Relaxed structures: Si/Ge0.9375Sn0.0625 on Si0.84375Ge0.15625(001)

Each layer is strained to the substrate's lattice, and an alloy is one quasirandom cell.

Bulk Ge0.9375Sn0.0625, strained in its (001) plane (Ge0.9375Sn0.0625), relaxed in r2SCAN+rVV10:
{"group": "C2", "cell": {"a": 10.932, "b": 10.932, "c": 11.779, "beta": 90.0}, "sites": [["Ge", "2a", 0, 0.2523, 0], ["Ge", "2a", 0, 0.7499, 0], ["Ge", "2b", 0, 0.2501, 0.5], ["Ge", "2b", 0, 0.7381, 0.5], ["Ge", "4c", 0.0014, 0.4989, 0.7513], ["Ge", "4c", 0.0053, 0.0055, 0.7574], ["Ge", "4c", 0.123, 0.3748, 0.3729], ["Ge", "4c", 0.123, 0.3754, 0.8771], ["Ge", "4c", 0.1244, 0.6228, 0.1232], ["Ge", "4c", 0.1246, 0.1277, 0.6284], ["Ge", "4c", 0.1253, 0.1272, 0.1227], ["Ge", "4c", 0.126, 0.6222, 0.626], ["Ge", "4c", 0.1272, 0.8746, 0.877], ["Ge", "4c", 0.2442, 0.246, 0.7591], ["Ge", "4c", 0.2454, 0.5056, 0.4919], ["Ge", "4c", 0.2488, 0.4992, 0.9984], ["Ge", "4c", 0.2499, 0.2498, 0.2502], ["Sn", "4c", 0.1267, 0.8756, 0.3733]]}

A superlattice of the two layers (46 Ge, 48 Si and 2 Sn atoms), relaxed in r2SCAN:
96
Lattice="7.7301 0 0 0 7.7301 0 0 0 33.8893" pbc="T T T"
Si 3.871 0 0.668
Si 3.867 3.866 0.66
Si 7.729 3.878 0.681
Si 7.725 7.719 0.689
Si 1.938 3.87 2.019
Si 5.793 3.87 2.022
Si 1.938 7.727 2.021
Si 5.793 7.726 2.031
Si 1.934 1.934 3.372
Si 5.796 1.935 3.376
Si 1.938 5.798 3.38
Si 5.793 5.796 3.384
Si 0.001 1.934 4.728
Si 3.864 1.934 4.731
Si 0.001 5.797 4.73
Si 3.864 5.797 4.74
Si 0 0.001 6.084
Si 3.865 0.002 6.088
Si 0.001 3.865 6.084
Si 3.864 3.864 6.089
Si 1.932 0.001 7.44
Si 5.799 0.001 7.44
Si 1.932 3.865 7.44
Si 5.799 3.865 7.44
Si 1.932 1.933 8.794
Si 5.798 1.933 8.795
Si 1.932 5.797 8.793
Si 5.798 5.797 8.794
Si 0 1.934 10.149
Si 3.864 1.934 10.148
Si 0 5.797 10.148
Si 3.864 5.797 10.148
Si 0.001 0 11.5
Si 3.863 0 11.5
Si 0 3.865 11.504
Si 3.864 3.865 11.504
Si 5.798 0.001 12.849
Si 1.931 0.001 12.857
Si 1.931 3.864 12.86
Si 5.798 3.864 12.858
Si 1.931 1.931 14.217
Si 5.797 1.927 14.209
Si 1.93 5.799 14.213
Si 5.799 5.803 14.205
Si 3.868 1.927 15.562
Si 7.725 1.927 15.564
Si 3.869 5.803 15.553
Si 7.725 5.802 15.561
Ge 3.876 3.87 16.943
Ge 7.717 3.866 16.952
Ge -0.001 7.728 16.974
Ge 3.865 7.724 16.965
Ge 1.936 3.869 18.377
Ge 5.792 3.87 18.427
Ge 1.936 7.724 18.432
Ge 5.793 7.725 18.433
Ge 1.945 1.961 19.84
Ge 5.784 1.935 19.877
Ge 1.93 5.766 19.863
Ge 5.796 5.795 19.899
Ge 0.017 1.955 21.283
Ge 3.847 1.954 21.335
Ge 0.015 5.772 21.341
Ge 3.845 5.772 21.341
Ge 0.074 0.028 22.709
Ge 3.778 0 22.748
Ge 7.728 3.831 22.806
Ge 3.866 3.861 22.844
Ge 1.908 0.03 24.264
Sn 5.809 0.02 24.292
Ge 1.914 3.844 24.284
Ge 5.816 3.828 24.3
Ge 1.855 5.806 25.685
Ge 1.931 1.934 25.788
Ge 5.896 5.7 25.789
Ge 5.789 2.012 25.893
Ge 0.022 1.951 27.294
Ge 3.835 1.958 27.313
Ge 0.038 5.779 27.278
Sn 3.846 5.785 27.287
Ge 0.004 7.729 28.733
Ge 3.866 0.088 28.83
Ge 0.035 3.867 28.772
Ge 3.836 3.79 28.87
Ge 1.911 0.018 30.242
Ge 5.824 0.02 30.237
Ge 5.824 3.85 30.236
Ge 1.91 3.847 30.297
Ge 1.905 1.919 31.736
Ge 5.829 1.935 31.713
Ge 1.931 5.811 31.699
Ge 5.801 5.799 31.677
Ge 3.871 5.802 33.149
Ge 3.872 1.929 33.151
Ge 7.726 1.929 33.206
Ge 7.725 5.803 33.155
